Relaxed surfaces of LaPtGa2 (Cmcm)

Miller indices refer to the conventional cell with roughly a = 4.4 Å, b = 10.4 Å, c = 7.0 Å. A slab's termination, or an adsorbate's site, needn't be the most stable one. Unless it was free, the lattice is the bulk crystal's, which may come from another functional.

A (010) slab (8 Ga, 4 La and 4 Pt atoms), relaxed in RPBE:
16
Lattice="4.4523 0 0 0 6.985 0 0 0 25.0024" pbc="T T F"
La 0 5.239 8.103
Ga 2.226 0.424 8.596
Ga 2.226 3.068 8.596
Pt 0 1.746 9.322
Pt 2.226 5.239 10.345
Ga 0 3.867 10.963
Ga 0 6.61 10.963
La 2.226 1.746 11.687
La 2.226 5.239 13.315
Ga 0 0.375 14.04
Ga 0 3.118 14.04
Pt 2.226 1.746 14.658
Pt 0 5.239 15.681
Ga 2.226 3.917 16.406
Ga 2.226 6.561 16.406
La 0 1.746 16.899

A (010) slab with C added as an adsorbate (1 C, 16 Ga, 8 La and 8 Pt atoms), relaxed in RPBE with the first 16 atoms held:
33
Lattice="4.4523 6.985 0 -4.4523 6.985 0 0 0 25.0024" pbc="T T F"
La 0 5.239 6.853
La 0 12.224 6.853
Ga -2.226 7.409 7.346
Ga 2.226 7.409 7.346
Ga -2.226 10.053 7.346
Ga 2.226 10.053 7.346
Pt 0 1.746 8.072
Pt 0 8.731 8.072
Pt -2.226 5.239 9.095
Pt 2.226 5.239 9.095
Ga 0 3.867 9.713
Ga 0 6.61 9.713
Ga 0 10.852 9.713
Ga 0 13.595 9.713
La -2.226 8.731 10.437
La 2.226 8.731 10.437
La 2.226 5.2 12.108
La -2.226 5.278 12.108
Ga -0.023 0.376 12.847
Ga -0.023 3.117 12.847
Ga 0.023 7.361 12.847
Ga 0.023 10.102 12.847
Pt -2.226 8.731 13.354
Pt 2.226 8.731 13.363
Pt 0 5.239 14.54
Pt 0 12.224 14.54
Ga -2.226 3.744 15.064
Ga 2.226 6.734 15.064
Ga 2.226 4.11 15.413
Ga -2.226 6.367 15.413
La 0.176 1.746 15.823
La -0.176 8.731 15.823
C 2.226 8.731 15.851

A (010) slab (16 Ga, 8 La and 8 Pt atoms), relaxed in RPBE with the first 16 atoms held:
32
Lattice="4.4523 6.985 0 -4.4523 6.985 0 0 0 25.0024" pbc="T T F"
La 0 5.239 6.853
La 0 12.224 6.853
Ga -2.226 7.409 7.346
Ga 2.226 7.409 7.346
Ga -2.226 10.053 7.346
Ga 2.226 10.053 7.346
Pt 0 1.746 8.072
Pt 0 8.731 8.072
Pt -2.226 5.239 9.095
Pt 2.226 5.239 9.095
Ga 0 3.867 9.713
Ga 0 6.61 9.713
Ga 0 10.852 9.713
Ga 0 13.595 9.713
La -2.226 8.731 10.437
La 2.226 8.731 10.437
La -2.226 5.237 12.063
La 2.226 5.237 12.068
Ga 0.002 0.375 12.787
Ga -0.002 3.115 12.792
Ga -0.002 7.36 12.786
Ga 0.001 10.1 12.791
Pt -2.226 8.731 13.412
Pt 2.226 8.726 13.409
Pt 0.001 5.238 14.428
Pt -0.001 12.222 14.428
Ga -2.226 3.911 15.149
Ga 2.225 3.912 15.16
Ga -2.227 6.557 15.158
Ga 2.226 6.554 15.163
La -0.003 1.739 15.654
La 0.002 8.724 15.653

A (010) slab with CO added as an adsorbate (1 C, 16 Ga, 8 La, 1 O and 8 Pt atoms), relaxed in RPBE with the first 16 atoms held:
34
Lattice="4.4523 6.985 0 -4.4523 6.985 0 0 0 25.0024" pbc="T T F"
La 0 5.239 6.853
La 0 12.224 6.853
Ga -2.226 7.409 7.346
Ga 2.226 7.409 7.346
Ga -2.226 10.053 7.346
Ga 2.226 10.053 7.346
Pt 0 1.746 8.072
Pt 0 8.731 8.072
Pt -2.226 5.239 9.095
Pt 2.226 5.239 9.095
Ga 0 3.867 9.713
Ga 0 6.61 9.713
Ga 0 10.852 9.713
Ga 0 13.595 9.713
La -2.226 8.731 10.437
La 2.226 8.731 10.437
La -2.234 5.241 12.06
La 2.219 5.236 12.061
Ga -0.004 0.389 12.875
Ga -0.005 3.105 12.877
Ga -0.006 7.371 12.859
Ga -0.004 10.093 12.861
Pt -2.227 8.734 13.411
Pt 2.217 8.73 13.403
Pt -0.023 5.245 14.468
Pt -0.022 12.22 14.468
Ga -2.242 3.898 15.105
Ga 2.21 6.579 15.106
Ga 2.187 3.883 15.154
Ga -2.266 6.597 15.151
La -0.002 8.732 15.849
La -0.107 1.748 15.898
C 2.313 8.748 17.393
O 1.336 8.753 18.108

A (010) slab with CO added as an adsorbate (1 C, 16 Ga, 8 La, 1 O and 8 Pt atoms), relaxed in RPBE with the first 16 atoms held:
34
Lattice="4.4523 6.985 0 -4.4523 6.985 0 0 0 25.0024" pbc="T T F"
La 0 5.239 6.853
La 0 12.224 6.853
Ga -2.226 7.409 7.346
Ga 2.226 7.409 7.346
Ga -2.226 10.053 7.346
Ga 2.226 10.053 7.346
Pt 0 1.746 8.072
Pt 0 8.731 8.072
Pt -2.226 5.239 9.095
Pt 2.226 5.239 9.095
Ga 0 3.867 9.713
Ga 0 6.61 9.713
Ga 0 10.852 9.713
Ga 0 13.595 9.713
La -2.226 8.731 10.437
La 2.226 8.731 10.437
La -2.229 5.236 12.06
La 2.229 5.236 12.06
Ga 0 0.398 12.829
Ga 0 3.116 12.827
Ga 0 7.374 12.774
Ga 0 10.099 12.792
Pt -2.219 8.749 13.427
Pt 2.219 8.749 13.427
Pt 0 5.278 14.4
Pt 0 12.22 14.43
Ga -2.25 6.591 15.106
Ga 2.25 6.591 15.106
Ga -2.203 3.934 15.173
Ga 2.203 3.934 15.173
La 0 8.751 15.666
La 0 1.817 15.796
C 0 3.711 17.654
O 0 4.491 18.511
